Relaxed structures from a DFT study of N at the Σ3 (111)[1-10] symmetric tilt grain boundary in bcc Mo

They can include metastable forms and reference structures, such as a clean host or a free molecule. Learned potentials proposed many of the starting structures, and made any amorphous part.

A periodic cell (120 Mo and 1 N atoms), relaxed in r2SCAN with the first 20 atoms held:
121
Lattice="8.9117 0 0 4.4559 7.7178 0 0 0 27.8113" pbc="T T T"
Mo 3.343 1.931 0.007
Mo 7.799 1.931 0.007
Mo 5.571 5.79 0.007
Mo 10.027 5.79 0.007
Mo 1.059 0.777 1.217
Mo 5.514 0.777 1.217
Mo 3.287 4.636 1.217
Mo 7.742 4.636 1.217
Mo 5.517 3.34 1.918
Mo 9.973 3.34 1.918
Mo 7.745 7.199 1.918
Mo 12.201 7.199 1.918
Mo 5.622 3.091 25.906
Mo 10.078 3.091 25.906
Mo 7.85 6.95 25.906
Mo 12.306 6.95 25.906
Mo 1.17 0.511 26.603
Mo 5.626 0.511 26.603
Mo 3.398 4.37 26.603
Mo 7.854 4.37 26.603
Mo 3.288 2.056 2.855
Mo 7.744 2.056 2.855
Mo 5.516 5.914 2.855
Mo 9.972 5.915 2.857
Mo 1.066 0.757 3.784
Mo 5.522 0.756 3.786
Mo 3.294 4.615 3.786
Mo 7.75 4.615 3.786
Mo 5.521 3.33 4.673
Mo 9.977 3.329 4.674
Mo 7.748 7.191 4.674
Mo 12.205 7.19 4.673
Mo 3.294 2.035 5.577
Mo 7.751 2.036 5.576
Mo 5.523 5.896 5.575
Mo 9.977 5.894 5.574
Mo 1.071 0.746 6.497
Mo 5.528 0.744 6.494
Mo 3.297 4.606 6.494
Mo 7.754 4.603 6.493
Mo 5.527 3.313 7.401
Mo 9.983 3.315 7.401
Mo 7.758 7.17 7.401
Mo 12.209 7.169 7.396
Mo 3.305 2.024 8.319
Mo 7.76 2.024 8.317
Mo 5.533 5.881 8.314
Mo 9.981 5.878 8.32
Mo 1.079 0.731 9.217
Mo 5.535 0.731 9.223
Mo 3.304 4.588 9.221
Mo 7.757 4.583 9.224
Mo 5.541 3.296 10.111
Mo 9.997 3.275 10.113
Mo 7.755 7.168 10.112
Mo 12.228 7.157 10.094
Mo 3.319 2.009 11.042
Mo 5.538 5.863 11.033
Mo 9.975 5.854 11.024
Mo 7.765 2 11.05
Mo 1.089 0.696 12.045
Mo 5.549 0.722 11.979
Mo 3.319 4.559 11.967
Mo 7.775 4.569 11.97
Mo 12.13 7.069 12.641
Mo 5.567 3.307 12.694
Mo 10.027 3.307 12.69
Mo 7.823 7.147 12.683
N 0.256 0.147 13.912
Mo 3.375 1.948 13.913
Mo 7.904 1.907 13.926
Mo 10.014 5.781 13.912
Mo 5.605 5.889 13.898
Mo 5.633 3.156 15.132
Mo 10.089 3.193 15.143
Mo 7.866 7.018 15.135
Mo 12.181 6.965 15.178
Mo 1.138 0.588 15.78
Mo 3.387 4.436 15.842
Mo 5.597 0.584 15.855
Mo 7.831 4.438 15.854
Mo 3.384 1.861 16.782
Mo 7.832 1.856 16.79
Mo 5.599 5.716 16.772
Mo 10.042 5.705 16.798
Mo 5.608 3.141 17.713
Mo 10.07 3.123 17.712
Mo 7.82 7.01 17.711
Mo 12.297 7 17.728
Mo 1.155 0.557 18.607
Mo 5.608 0.557 18.602
Mo 3.382 4.418 18.601
Mo 7.83 4.416 18.6
Mo 3.384 1.842 19.505
Mo 7.839 1.843 19.508
Mo 5.612 5.699 19.506
Mo 10.061 5.696 19.503
Mo 5.61 3.118 20.422
Mo 10.067 3.121 20.422
Mo 7.841 6.976 20.422
Mo 12.292 6.976 20.427
Mo 1.159 0.54 21.325
Mo 5.616 0.539 21.329
Mo 3.386 4.401 21.328
Mo 7.842 4.399 21.33
Mo 3.388 1.816 22.246
Mo 7.845 1.817 22.247
Mo 5.617 5.676 22.246
Mo 10.072 5.676 22.248
Mo 5.619 3.099 23.149
Mo 10.076 3.098 23.149
Mo 7.846 6.959 23.149
Mo 12.304 6.958 23.149
Mo 1.163 0.529 24.039
Mo 5.619 0.53 24.037
Mo 3.391 4.388 24.037
Mo 7.847 4.389 24.036
Mo 3.396 1.801 24.968
Mo 7.851 1.801 24.968
Mo 5.624 5.659 24.968
Mo 10.08 5.659 24.966

A periodic cell (120 Mo and 1 N atoms), relaxed in r2SCAN with the first 20 atoms held:
121
Lattice="8.9117 0 0 4.4559 7.7178 0 0 0 27.8113" pbc="T T T"
Mo 3.343 1.931 0.007
Mo 7.799 1.931 0.007
Mo 5.571 5.79 0.007
Mo 10.027 5.79 0.007
Mo 1.059 0.777 1.217
Mo 5.514 0.777 1.217
Mo 3.287 4.636 1.217
Mo 7.742 4.636 1.217
Mo 5.517 3.34 1.918
Mo 9.973 3.34 1.918
Mo 7.745 7.199 1.918
Mo 12.201 7.199 1.918
Mo 5.622 3.091 25.906
Mo 10.078 3.091 25.906
Mo 7.85 6.95 25.906
Mo 12.306 6.95 25.906
Mo 1.17 0.511 26.603
Mo 5.626 0.511 26.603
Mo 3.398 4.37 26.603
Mo 7.854 4.37 26.603
Mo 3.289 2.056 2.855
Mo 7.743 2.055 2.855
Mo 5.516 5.914 2.854
Mo 9.972 5.914 2.857
Mo 1.066 0.756 3.783
Mo 5.523 0.756 3.786
Mo 3.295 4.615 3.786
Mo 7.75 4.615 3.786
Mo 5.522 3.331 4.673
Mo 9.977 3.33 4.673
Mo 7.748 7.189 4.673
Mo 12.207 7.189 4.673
Mo 3.295 2.034 5.575
Mo 7.751 2.035 5.576
Mo 5.524 5.896 5.575
Mo 9.979 5.896 5.573
Mo 1.07 0.743 6.497
Mo 5.527 0.744 6.492
Mo 3.296 4.602 6.493
Mo 7.756 4.602 6.494
Mo 5.529 3.312 7.4
Mo 9.985 3.316 7.396
Mo 7.759 7.17 7.401
Mo 12.211 7.169 7.401
Mo 3.305 2.019 8.316
Mo 7.758 2.019 8.316
Mo 5.531 5.876 8.317
Mo 9.987 5.884 8.32
Mo 1.076 0.725 9.214
Mo 5.534 0.73 9.224
Mo 3.304 4.583 9.222
Mo 7.762 4.582 9.222
Mo 5.536 3.287 10.109
Mo 9.992 3.279 10.1
Mo 7.748 7.149 10.108
Mo 12.236 7.151 10.109
Mo 3.31 2.001 11.039
Mo 7.766 2.002 11.046
Mo 5.538 5.85 11.039
Mo 9.993 5.872 11.03
Mo 1.089 0.691 12.029
Mo 5.541 0.702 11.968
Mo 3.316 4.557 11.973
Mo 7.768 4.552 11.979
Mo 5.538 3.25 12.687
Mo 10.003 3.365 12.664
Mo 7.791 7.085 12.677
Mo 12.206 7.089 12.68
N 1.114 1.632 13.911
Mo 3.271 1.845 13.909
Mo 7.869 1.844 13.918
Mo 5.569 5.75 13.911
Mo 10.024 5.799 13.918
Mo 5.601 3.11 15.126
Mo 7.832 6.969 15.129
Mo 12.27 6.964 15.132
Mo 10.047 3.289 15.202
Mo 1.137 0.596 15.768
Mo 5.598 0.571 15.854
Mo 3.385 4.428 15.85
Mo 7.81 4.433 15.855
Mo 3.371 1.858 16.778
Mo 7.83 1.856 16.785
Mo 5.601 5.704 16.781
Mo 10.058 5.743 16.803
Mo 5.603 3.134 17.713
Mo 10.059 3.13 17.736
Mo 7.81 7.002 17.708
Mo 12.307 7 17.709
Mo 1.151 0.556 18.605
Mo 5.606 0.565 18.6
Mo 3.38 4.415 18.602
Mo 7.833 4.417 18.602
Mo 3.382 1.839 19.508
Mo 7.834 1.839 19.508
Mo 5.609 5.699 19.505
Mo 10.064 5.708 19.503
Mo 5.611 3.122 20.423
Mo 10.067 3.125 20.43
Mo 7.84 6.979 20.421
Mo 12.293 6.979 20.421
Mo 1.158 0.541 21.325
Mo 5.613 0.542 21.33
Mo 3.384 4.4 21.329
Mo 7.843 4.4 21.329
Mo 3.389 1.818 22.246
Mo 7.844 1.817 22.247
Mo 5.617 5.679 22.246
Mo 10.072 5.68 22.249
Mo 5.619 3.101 23.15
Mo 10.075 3.1 23.149
Mo 7.845 6.96 23.149
Mo 12.304 6.959 23.149
Mo 1.163 0.531 24.039
Mo 5.619 0.531 24.037
Mo 3.391 4.39 24.037
Mo 7.846 4.389 24.037
Mo 3.396 1.801 24.967
Mo 7.851 1.802 24.967
Mo 5.623 5.66 24.968
Mo 10.079 5.66 24.966

A periodic cell (120 Mo and 1 N atoms), relaxed in r2SCAN with the first 20 atoms held:
121
Lattice="8.9117 0 0 4.4559 7.7178 0 0 0 27.8113" pbc="T T T"
Mo 3.343 1.931 0.007
Mo 7.799 1.931 0.007
Mo 5.571 5.79 0.007
Mo 10.027 5.79 0.007
Mo 1.059 0.777 1.217
Mo 5.514 0.777 1.217
Mo 3.287 4.636 1.217
Mo 7.742 4.636 1.217
Mo 5.517 3.34 1.918
Mo 9.973 3.34 1.918
Mo 7.745 7.199 1.918
Mo 12.201 7.199 1.918
Mo 5.622 3.091 25.906
Mo 10.078 3.091 25.906
Mo 7.85 6.95 25.906
Mo 12.306 6.95 25.906
Mo 1.17 0.511 26.603
Mo 5.626 0.511 26.603
Mo 3.398 4.37 26.603
Mo 7.854 4.37 26.603
Mo 3.289 2.056 2.855
Mo 7.744 2.055 2.854
Mo 5.516 5.914 2.855
Mo 9.972 5.914 2.857
Mo 1.068 0.756 3.784
Mo 5.523 0.756 3.786
Mo 3.295 4.614 3.786
Mo 7.751 4.614 3.786
Mo 5.523 3.33 4.673
Mo 9.977 3.329 4.674
Mo 7.75 7.189 4.674
Mo 12.207 7.191 4.674
Mo 3.296 2.036 5.577
Mo 7.753 2.035 5.576
Mo 5.524 5.895 5.575
Mo 9.982 5.894 5.574
Mo 1.071 0.745 6.497
Mo 5.525 0.743 6.494
Mo 3.3 4.603 6.492
Mo 7.756 4.605 6.493
Mo 5.532 3.312 7.4
Mo 9.986 3.314 7.402
Mo 7.761 7.169 7.394
Mo 12.212 7.169 7.402
Mo 3.302 2.024 8.316
Mo 7.758 2.022 8.318
Mo 5.529 5.88 8.315
Mo 9.994 5.877 8.319
Mo 1.075 0.73 9.219
Mo 5.532 0.73 9.222
Mo 3.311 4.582 9.223
Mo 7.761 4.586 9.221
Mo 5.532 3.295 10.11
Mo 9.986 3.273 10.115
Mo 7.758 7.156 10.088
Mo 12.232 7.168 10.115
Mo 3.311 2 11.048
Mo 7.757 2.008 11.043
Mo 10.018 5.849 11.02
Mo 5.539 5.863 11.037
Mo 5.541 0.724 11.974
Mo 3.307 4.569 11.97
Mo 7.762 4.555 11.968
Mo 1.095 0.693 12.055
Mo 7.884 7.064 12.624
Mo 5.512 3.305 12.696
Mo 9.967 3.304 12.693
Mo 12.178 7.149 12.689
N 1.97 0.147 13.912
Mo 3.233 1.908 13.921
Mo 7.762 1.949 13.913
Mo 10.034 5.782 13.908
Mo 5.533 5.892 13.902
Mo 5.565 3.158 15.135
Mo 10.018 3.196 15.146
Mo 12.231 7.017 15.141
Mo 7.906 6.971 15.162
Mo 1.132 0.591 15.79
Mo 7.811 4.44 15.842
Mo 5.591 0.583 15.852
Mo 3.364 4.439 15.854
Mo 3.37 1.857 16.787
Mo 7.818 1.862 16.782
Mo 5.6 5.716 16.775
Mo 10.066 5.71 16.794
Mo 5.597 3.143 17.714
Mo 10.048 3.126 17.714
Mo 7.818 7.003 17.724
Mo 12.294 7.011 17.714
Mo 1.146 0.558 18.609
Mo 5.603 0.558 18.602
Mo 3.381 4.417 18.599
Mo 7.83 4.42 18.6
Mo 3.377 1.844 19.507
Mo 7.831 1.844 19.505
Mo 5.605 5.7 19.507
Mo 10.066 5.698 19.503
Mo 5.61 3.119 20.422
Mo 10.066 3.123 20.422
Mo 7.84 6.977 20.425
Mo 12.292 6.977 20.422
Mo 1.155 0.542 21.325
Mo 5.61 0.54 21.329
Mo 3.384 4.4 21.329
Mo 7.841 4.402 21.328
Mo 3.387 1.818 22.247
Mo 7.844 1.818 22.246
Mo 5.616 5.677 22.246
Mo 10.072 5.676 22.248
Mo 5.619 3.099 23.149
Mo 10.073 3.098 23.149
Mo 7.845 6.959 23.149
Mo 12.303 6.96 23.149
Mo 1.162 0.53 24.039
Mo 5.619 0.53 24.036
Mo 3.39 4.389 24.037
Mo 7.846 4.389 24.036
Mo 3.396 1.801 24.968
Mo 7.851 1.801 24.968
Mo 5.623 5.659 24.968
Mo 10.079 5.66 24.966

A periodic cell (120 Mo and 1 N atoms), relaxed in r2SCAN with the first 20 atoms held:
121
Lattice="8.9117 0 0 4.4559 7.7178 0 0 0 27.8113" pbc="T T T"
Mo 3.343 1.931 0.007
Mo 7.799 1.931 0.007
Mo 5.571 5.79 0.007
Mo 10.027 5.79 0.007
Mo 1.059 0.777 1.217
Mo 5.514 0.777 1.217
Mo 3.287 4.636 1.217
Mo 7.742 4.636 1.217
Mo 5.517 3.34 1.918
Mo 9.973 3.34 1.918
Mo 7.745 7.199 1.918
Mo 12.201 7.199 1.918
Mo 5.622 3.091 25.906
Mo 10.078 3.091 25.906
Mo 7.85 6.95 25.906
Mo 12.306 6.95 25.906
Mo 1.17 0.511 26.603
Mo 5.626 0.511 26.603
Mo 3.398 4.37 26.603
Mo 7.854 4.37 26.603
Mo 3.289 2.057 2.854
Mo 7.743 2.056 2.854
Mo 5.516 5.914 2.854
Mo 9.972 5.915 2.853
Mo 1.067 0.757 3.785
Mo 5.523 0.757 3.788
Mo 3.295 4.615 3.788
Mo 7.751 4.615 3.788
Mo 5.522 3.331 4.673
Mo 9.977 3.331 4.67
Mo 7.75 7.19 4.67
Mo 12.205 7.19 4.67
Mo 3.295 2.037 5.576
Mo 7.752 2.037 5.576
Mo 5.524 5.896 5.576
Mo 9.979 5.895 5.577
Mo 1.071 0.744 6.493
Mo 5.527 0.744 6.494
Mo 3.298 4.604 6.493
Mo 7.755 4.604 6.494
Mo 5.529 3.312 7.402
Mo 9.985 3.317 7.405
Mo 7.76 7.171 7.401
Mo 12.21 7.171 7.401
Mo 3.302 2.024 8.314
Mo 7.76 2.024 8.315
Mo 5.531 5.88 8.314
Mo 9.988 5.879 8.32
Mo 1.076 0.733 9.207
Mo 5.533 0.727 9.227
Mo 3.302 4.589 9.226
Mo 7.764 4.589 9.226
Mo 5.537 3.291 10.107
Mo 9.992 3.287 10.125
Mo 7.765 7.151 10.11
Mo 12.221 7.152 10.113
Mo 3.306 2.008 11.032
Mo 7.768 2.009 11.036
Mo 5.538 5.859 11.03
Mo 9.996 5.854 11.06
Mo 1.088 0.683 11.938
Mo 5.543 0.697 11.955
Mo 3.304 4.571 11.966
Mo 7.778 4.57 11.969
Mo 5.537 3.288 12.683
Mo 7.764 7.141 12.705
Mo 12.24 7.144 12.714
Mo 9.999 3.256 12.767
Mo 3.364 1.924 13.845
Mo 7.769 1.923 13.856
Mo 5.567 5.764 13.884
Mo 10.023 5.791 13.922
Mo 1.123 0.602 14.735
Mo 5.596 3.089 15.144
Mo 10.048 3.241 15.234
Mo 7.875 6.946 15.165
Mo 12.218 6.943 15.173
Mo 3.401 4.414 15.845
Mo 7.793 4.418 15.844
Mo 5.595 0.573 15.858
N 1.141 1.546 16.612
Mo 3.281 1.786 16.725
Mo 7.916 1.785 16.729
Mo 5.6 5.691 16.755
Mo 10.054 5.718 16.802
Mo 5.603 3.126 17.713
Mo 7.843 6.945 17.725
Mo 12.276 6.945 17.725
Mo 10.059 3.252 17.826
Mo 1.15 0.547 18.511
Mo 5.605 0.569 18.587
Mo 3.395 4.397 18.61
Mo 7.816 4.398 18.609
Mo 3.385 1.834 19.495
Mo 7.831 1.834 19.495
Mo 5.608 5.699 19.5
Mo 10.065 5.725 19.533
Mo 5.611 3.109 20.422
Mo 10.067 3.114 20.442
Mo 7.83 6.979 20.414
Mo 12.303 6.979 20.415
Mo 1.158 0.539 21.314
Mo 5.613 0.549 21.332
Mo 3.39 4.398 21.333
Mo 7.836 4.398 21.334
Mo 3.389 1.814 22.245
Mo 7.844 1.814 22.245
Mo 5.617 5.678 22.241
Mo 10.072 5.681 22.247
Mo 5.619 3.103 23.148
Mo 7.844 6.96 23.147
Mo 12.304 6.96 23.147
Mo 10.075 3.099 23.154
Mo 1.162 0.532 24.038
Mo 5.618 0.53 24.035
Mo 3.391 4.39 24.036
Mo 7.846 4.39 24.036
Mo 3.397 1.801 24.967
Mo 7.85 1.801 24.967
Mo 5.623 5.662 24.968
Mo 10.08 5.66 24.969

A periodic cell (120 Mo and 1 N atoms), relaxed in r2SCAN with the first 20 atoms held:
121
Lattice="8.9117 0 0 4.4559 7.7178 0 0 0 27.8113" pbc="T T T"
Mo 3.343 1.931 0.007
Mo 7.799 1.931 0.007
Mo 5.571 5.79 0.007
Mo 10.027 5.79 0.007
Mo 1.059 0.777 1.217
Mo 5.514 0.777 1.217
Mo 3.287 4.636 1.217
Mo 7.742 4.636 1.217
Mo 5.517 3.34 1.918
Mo 9.973 3.34 1.918
Mo 7.745 7.199 1.918
Mo 12.201 7.199 1.918
Mo 5.622 3.091 25.906
Mo 10.078 3.091 25.906
Mo 7.85 6.95 25.906
Mo 12.306 6.95 25.906
Mo 1.17 0.511 26.603
Mo 5.626 0.511 26.603
Mo 3.398 4.37 26.603
Mo 7.854 4.37 26.603
Mo 3.288 2.055 2.854
Mo 7.744 2.055 2.853
Mo 5.516 5.915 2.854
Mo 9.971 5.915 2.854
Mo 1.067 0.756 3.788
Mo 5.522 0.756 3.788
Mo 3.295 4.616 3.785
Mo 7.75 4.616 3.787
Mo 5.522 3.33 4.671
Mo 9.977 3.331 4.67
Mo 7.749 7.189 4.673
Mo 12.205 7.189 4.671
Mo 3.295 2.037 5.576
Mo 7.752 2.036 5.577
Mo 5.523 5.895 5.577
Mo 9.979 5.894 5.577
Mo 1.07 0.744 6.494
Mo 5.528 0.745 6.494
Mo 3.299 4.604 6.494
Mo 7.754 4.602 6.494
Mo 5.532 3.311 7.401
Mo 9.981 3.311 7.404
Mo 7.758 7.173 7.402
Mo 12.212 7.175 7.402
Mo 3.302 2.021 8.314
Mo 7.761 2.021 8.321
Mo 5.531 5.882 8.315
Mo 9.987 5.88 8.316
Mo 1.074 0.73 9.227
Mo 5.536 0.73 9.228
Mo 3.301 4.587 9.207
Mo 7.762 4.586 9.226
Mo 5.537 3.294 10.112
Mo 9.996 3.296 10.122
Mo 12.22 7.148 10.117
Mo 7.766 7.152 10.106
Mo 3.307 2.006 11.03
Mo 5.54 5.864 11.034
Mo 9.993 5.86 11.038
Mo 7.772 2.003 11.058
Mo 3.33 4.567 11.942
Mo 1.076 0.714 11.963
Mo 5.552 0.712 11.956
Mo 7.771 4.557 11.966
Mo 5.538 3.286 12.71
Mo 7.758 7.142 12.681
Mo 12.23 7.113 12.73
Mo 10.008 3.283 12.752
Mo 3.367 1.92 13.838
Mo 7.79 1.929 13.917
Mo 5.593 5.81 13.888
Mo 10.021 5.827 13.859
Mo 3.37 4.491 14.747
Mo 7.881 7.043 15.145
Mo 5.68 3.145 15.169
Mo 9.989 3.123 15.215
Mo 12.309 7.118 15.191
Mo 1.181 0.57 15.845
Mo 7.83 4.474 15.838
Mo 5.597 0.587 15.867
N 2.53 3.954 16.611
Mo 3.387 1.974 16.724
Mo 10.16 5.679 16.732
Mo 7.83 1.867 16.802
Mo 5.626 5.732 16.756
Mo 5.656 3.158 17.726
Mo 7.843 7.006 17.713
Mo 12.33 7.032 17.727
Mo 9.961 3.083 17.818
Mo 3.391 4.425 18.514
Mo 1.177 0.557 18.61
Mo 5.599 0.556 18.59
Mo 7.843 4.443 18.608
Mo 3.389 1.843 19.494
Mo 7.817 1.829 19.533
Mo 5.609 5.702 19.5
Mo 10.07 5.708 19.496
Mo 5.609 3.128 20.416
Mo 10.072 3.123 20.441
Mo 7.848 6.985 20.423
Mo 12.301 6.973 20.417
Mo 1.164 0.54 21.333
Mo 5.606 0.538 21.333
Mo 3.389 4.402 21.316
Mo 7.842 4.405 21.333
Mo 3.393 1.822 22.245
Mo 7.843 1.819 22.248
Mo 5.618 5.678 22.241
Mo 10.077 5.681 22.245
Mo 5.617 3.102 23.148
Mo 7.845 6.958 23.148
Mo 12.303 6.958 23.147
Mo 10.076 3.101 23.154
Mo 1.164 0.531 24.037
Mo 5.619 0.532 24.035
Mo 3.39 4.389 24.038
Mo 7.848 4.391 24.037
Mo 3.396 1.801 24.968
Mo 7.851 1.801 24.968
Mo 5.622 5.66 24.968
Mo 10.079 5.661 24.968

A periodic cell (120 Mo and 1 N atoms), relaxed in r2SCAN with the first 20 atoms held:
121
Lattice="8.9117 0 0 4.4559 7.7178 0 0 0 27.8113" pbc="T T T"
Mo 3.343 1.931 0.007
Mo 7.799 1.931 0.007
Mo 5.571 5.79 0.007
Mo 10.027 5.79 0.007
Mo 1.059 0.777 1.217
Mo 5.514 0.777 1.217
Mo 3.287 4.636 1.217
Mo 7.742 4.636 1.217
Mo 5.517 3.34 1.918
Mo 9.973 3.34 1.918
Mo 7.745 7.199 1.918
Mo 12.201 7.199 1.918
Mo 5.622 3.091 25.906
Mo 10.078 3.091 25.906
Mo 7.85 6.95 25.906
Mo 12.306 6.95 25.906
Mo 1.17 0.511 26.603
Mo 5.626 0.511 26.603
Mo 3.398 4.37 26.603
Mo 7.854 4.37 26.603
Mo 3.288 2.055 2.854
Mo 7.744 2.056 2.853
Mo 5.516 5.915 2.853
Mo 9.971 5.915 2.854
Mo 1.067 0.757 3.788
Mo 5.522 0.757 3.788
Mo 3.295 4.616 3.785
Mo 7.75 4.616 3.788
Mo 5.521 3.331 4.67
Mo 9.977 3.331 4.671
Mo 7.749 7.189 4.673
Mo 12.205 7.189 4.67
Mo 3.296 2.038 5.576
Mo 7.751 2.037 5.577
Mo 5.523 5.896 5.577
Mo 9.979 5.896 5.576
Mo 1.069 0.745 6.494
Mo 5.527 0.745 6.494
Mo 3.297 4.605 6.493
Mo 7.754 4.603 6.494
Mo 5.532 3.312 7.403
Mo 9.981 3.312 7.402
Mo 7.755 7.174 7.401
Mo 12.212 7.176 7.403
Mo 3.303 2.022 8.314
Mo 7.757 2.022 8.321
Mo 5.53 5.881 8.315
Mo 9.986 5.882 8.316
Mo 1.073 0.732 9.228
Mo 5.535 0.732 9.227
Mo 3.306 4.588 9.207
Mo 7.759 4.587 9.226
Mo 5.532 3.297 10.119
Mo 9.992 3.296 10.115
Mo 12.219 7.149 10.117
Mo 7.762 7.154 10.105
Mo 3.311 2.008 11.03
Mo 5.536 5.862 11.034
Mo 9.989 5.866 11.037
Mo 7.762 2.004 11.058
Mo 3.302 4.568 11.943
Mo 1.073 0.715 11.956
Mo 5.549 0.714 11.964
Mo 7.767 4.559 11.964
Mo 5.538 3.282 12.739
Mo 10.008 3.293 12.72
Mo 7.773 7.142 12.68
Mo 12.22 7.113 12.732
Mo 3.309 1.92 13.839
Mo 7.804 1.927 13.916
Mo 5.567 5.829 13.851
Mo 9.995 5.81 13.893
Mo 3.332 4.49 14.757
Mo 7.77 7.042 15.146
Mo 5.651 3.124 15.2
Mo 9.96 3.138 15.179
Mo 12.251 7.116 15.193
Mo 5.563 0.571 15.844
Mo 7.819 4.472 15.839
Mo 1.146 0.582 15.87
N 4.213 3.951 16.606
Mo 3.361 1.97 16.727
Mo 5.5 5.675 16.732
Mo 7.827 1.864 16.802
Mo 10.032 5.732 16.758
Mo 10.009 3.158 17.727
Mo 7.823 7.003 17.713
Mo 12.246 7.03 17.728
Mo 5.702 3.083 17.812
Mo 3.367 4.424 18.518
Mo 1.16 0.554 18.59
Mo 5.583 0.557 18.61
Mo 7.826 4.44 18.609
Mo 3.375 1.842 19.494
Mo 7.858 1.829 19.532
Mo 5.606 5.705 19.496
Mo 10.066 5.7 19.5
Mo 5.609 3.122 20.439
Mo 10.071 3.126 20.416
Mo 7.831 6.984 20.422
Mo 12.291 6.972 20.417
Mo 1.167 0.537 21.333
Mo 5.609 0.539 21.333
Mo 3.385 4.401 21.316
Mo 7.842 4.404 21.334
Mo 3.386 1.821 22.246
Mo 7.847 1.818 22.247
Mo 5.613 5.679 22.245
Mo 10.072 5.677 22.24
Mo 10.078 3.101 23.148
Mo 7.85 6.957 23.148
Mo 12.304 6.957 23.147
Mo 5.619 3.1 23.154
Mo 1.163 0.531 24.035
Mo 5.619 0.53 24.036
Mo 3.392 4.388 24.038
Mo 7.846 4.39 24.037
Mo 3.396 1.801 24.968
Mo 7.853 1.8 24.969
Mo 5.624 5.661 24.968
Mo 10.082 5.659 24.968

A periodic cell (119 Mo and 1 N atoms), relaxed in r2SCAN with the first 20 atoms held:
120
Lattice="8.9117 0 0 4.4559 7.7178 0 0 0 27.8113" pbc="T T T"
Mo 3.343 1.931 0.007
Mo 7.799 1.931 0.007
Mo 5.571 5.79 0.007
Mo 10.027 5.79 0.007
Mo 1.059 0.777 1.217
Mo 5.514 0.777 1.217
Mo 3.287 4.636 1.217
Mo 7.742 4.636 1.217
Mo 5.517 3.34 1.918
Mo 9.973 3.34 1.918
Mo 7.745 7.199 1.918
Mo 12.201 7.199 1.918
Mo 5.622 3.091 25.906
Mo 10.078 3.091 25.906
Mo 7.85 6.95 25.906
Mo 12.306 6.95 25.906
Mo 1.17 0.511 26.603
Mo 5.626 0.511 26.603
Mo 3.398 4.37 26.603
Mo 7.854 4.37 26.603
Mo 3.288 2.06 2.875
Mo 7.745 2.059 2.875
Mo 5.517 5.919 2.875
Mo 9.973 5.919 2.876
Mo 1.068 0.762 3.81
Mo 5.523 0.762 3.807
Mo 3.296 4.622 3.805
Mo 7.751 4.622 3.806
Mo 5.522 3.34 4.706
Mo 9.979 3.341 4.71
Mo 7.75 7.198 4.708
Mo 12.206 7.197 4.708
Mo 7.75 2.049 5.617
Mo 3.3 2.051 5.617
Mo 5.524 5.901 5.62
Mo 9.98 5.907 5.618
Mo 1.072 0.758 6.543
Mo 5.528 0.759 6.542
Mo 3.3 4.616 6.545
Mo 7.755 4.615 6.544
Mo 5.533 3.325 7.466
Mo 9.985 3.325 7.455
Mo 7.758 7.189 7.454
Mo 12.216 7.191 7.454
Mo 3.313 2.044 8.389
Mo 7.754 2.043 8.388
Mo 5.533 5.889 8.386
Mo 9.989 5.898 8.377
Mo 1.079 0.749 9.296
Mo 5.537 0.757 9.291
Mo 3.312 4.607 9.286
Mo 7.756 4.604 9.293
Mo 9.994 3.323 10.18
Mo 7.767 7.167 10.165
Mo 12.22 7.165 10.172
Mo 5.532 3.322 10.263
Mo 3.365 2.07 11.144
Mo 7.726 2.056 11.145
Mo 9.993 5.886 11.106
Mo 5.535 5.824 11.152
Mo 1.087 0.734 11.97
Mo 5.552 0.758 12.076
Mo 3.348 4.574 12.122
Mo 7.746 4.573 12.121
Mo 10.011 3.299 12.738
Mo 7.759 7.198 12.709
Mo 12.228 7.171 12.734
Mo 5.58 3.238 13.361
Mo 3.275 1.917 13.905
Mo 7.892 1.882 13.899
Mo 5.544 5.864 13.9
Mo 9.975 5.819 13.966
Mo 7.801 6.97 15.113
Mo 12.226 6.961 15.148
Mo 10.037 3.189 15.16
N 6.475 2.639 15.293
Mo 5.548 0.797 15.528
Mo 7.632 4.343 15.621
Mo 3.443 4.364 15.65
Mo 1.132 0.561 15.783
Mo 7.878 1.795 16.727
Mo 3.356 1.851 16.694
Mo 5.564 5.685 16.7
Mo 10.043 5.703 16.75
Mo 5.589 3.111 17.517
Mo 7.843 6.967 17.63
Mo 10.063 3.134 17.667
Mo 12.272 6.959 17.659
Mo 1.154 0.533 18.546
Mo 5.606 0.55 18.517
Mo 3.392 4.381 18.539
Mo 7.819 4.383 18.516
Mo 3.388 1.82 19.43
Mo 7.826 1.824 19.436
Mo 5.61 5.666 19.429
Mo 10.056 5.683 19.444
Mo 5.611 3.1 20.347
Mo 10.062 3.103 20.372
Mo 7.842 6.956 20.364
Mo 12.291 6.959 20.372
Mo 1.157 0.523 21.275
Mo 5.612 0.528 21.271
Mo 3.387 4.383 21.27
Mo 7.836 4.382 21.272
Mo 3.392 1.808 22.198
Mo 7.84 1.807 22.203
Mo 5.616 5.661 22.199
Mo 10.071 5.665 22.204
Mo 5.618 3.089 23.111
Mo 10.073 3.092 23.107
Mo 7.847 6.949 23.105
Mo 12.3 6.949 23.107
Mo 1.163 0.522 24.015
Mo 5.617 0.524 24.018
Mo 3.391 4.382 24.018
Mo 7.845 4.381 24.017
Mo 3.394 1.796 24.944
Mo 7.852 1.797 24.944
Mo 5.623 5.657 24.943
Mo 10.079 5.656 24.945
